Relaxed structures: Al0.8125Ga0.1875P/Al0.1875Ga0.8125As on GaAs(001)

Each layer is strained to the substrate's lattice, and an alloy is one quasirandom cell.

A superlattice of the two layers (Al23As24Ga25P24), relaxed in r2SCAN:
96
Lattice="7.9917 0 0 0 7.9917 0 0 0 32.7498" pbc="T T T"
Al 0.001 3.998 0.652
Ga 3.996 3.997 0.65
Al 0 7.99 0.654
Al 3.996 7.99 0.658
P 1.998 0 1.973
P 5.994 0 1.969
P 1.998 3.996 1.972
P 5.994 3.996 1.968
Al 1.999 2 3.287
Al 5.992 2 3.288
Al 1.999 5.991 3.286
Ga 5.992 5.991 3.288
P 0 1.999 4.601
P 3.996 1.998 4.599
P 0.001 5.993 4.605
P 3.995 5.994 4.603
Al 3.998 0.001 5.919
Al 7.99 0.001 5.917
Ga 3.997 3.996 5.918
Al 7.99 3.996 5.916
P 5.993 0 7.234
P 1.997 3.996 7.235
P 5.994 3.996 7.236
P 1.999 7.991 7.232
Al 1.999 1.999 8.547
Al 5.993 1.999 8.548
Al 1.999 5.993 8.547
Al 5.993 5.993 8.548
P -0.001 1.999 9.862
P 3.996 1.996 9.86
P 0 5.993 9.861
P 3.996 5.995 9.858
Al 0.001 3.998 11.177
Ga 3.996 3.997 11.176
Al 0 7.991 11.177
Al 3.995 7.99 11.179
P 1.998 0 12.494
P 5.994 0.001 12.49
P 1.999 3.996 12.496
P 5.993 3.995 12.492
Al 2 1.999 13.807
Al 5.992 1.999 13.808
Al 1.999 5.992 13.805
Ga 5.991 5.992 13.805
P 0 2 15.118
P 3.996 1.998 15.118
P 0 5.992 15.121
P 3.996 5.994 15.121
Ga 3.997 0 16.441
Al 7.99 0 16.433
Ga 3.998 3.996 16.438
Ga 7.99 3.996 16.439
As 5.996 0 17.85
As 1.995 7.99 17.848
As 2 3.997 17.851
As 5.992 3.996 17.853
Ga 2 1.997 19.261
Ga 5.991 1.997 19.263
Ga 2 5.995 19.263
Ga 5.991 5.995 19.263
As 0 1.998 20.678
As 3.996 1.999 20.68
As 0 5.994 20.678
As 3.996 5.993 20.68
Al 0 0 22.087
Ga 3.996 0 22.096
Al 0 3.996 22.086
Ga 3.996 3.996 22.095
As 1.995 0 23.505
As 5.997 0 23.505
As 1.996 3.996 23.504
As 5.996 3.996 23.503
Ga 2.001 1.999 24.921
Ga 5.991 1.999 24.921
Ga 2.001 5.992 24.921
Ga 5.991 5.992 24.921
As 0 1.996 26.334
As 3.996 1.998 26.337
As 0 5.996 26.335
As 3.996 5.994 26.337
Al 0 0 27.749
Ga 0 3.996 27.745
Ga 3.996 3.996 27.749
Ga 3.996 0 27.752
As 1.997 0 29.163
As 5.995 0 29.162
As 1.997 3.995 29.161
As 5.994 3.996 29.16
Ga 1.998 1.999 30.578
Ga 5.993 1.999 30.577
Ga 1.999 5.992 30.576
Ga 5.993 5.992 30.576
As 3.997 1.995 31.992
As 7.99 1.998 31.994
As 0 5.994 31.992
As 3.996 5.996 31.99
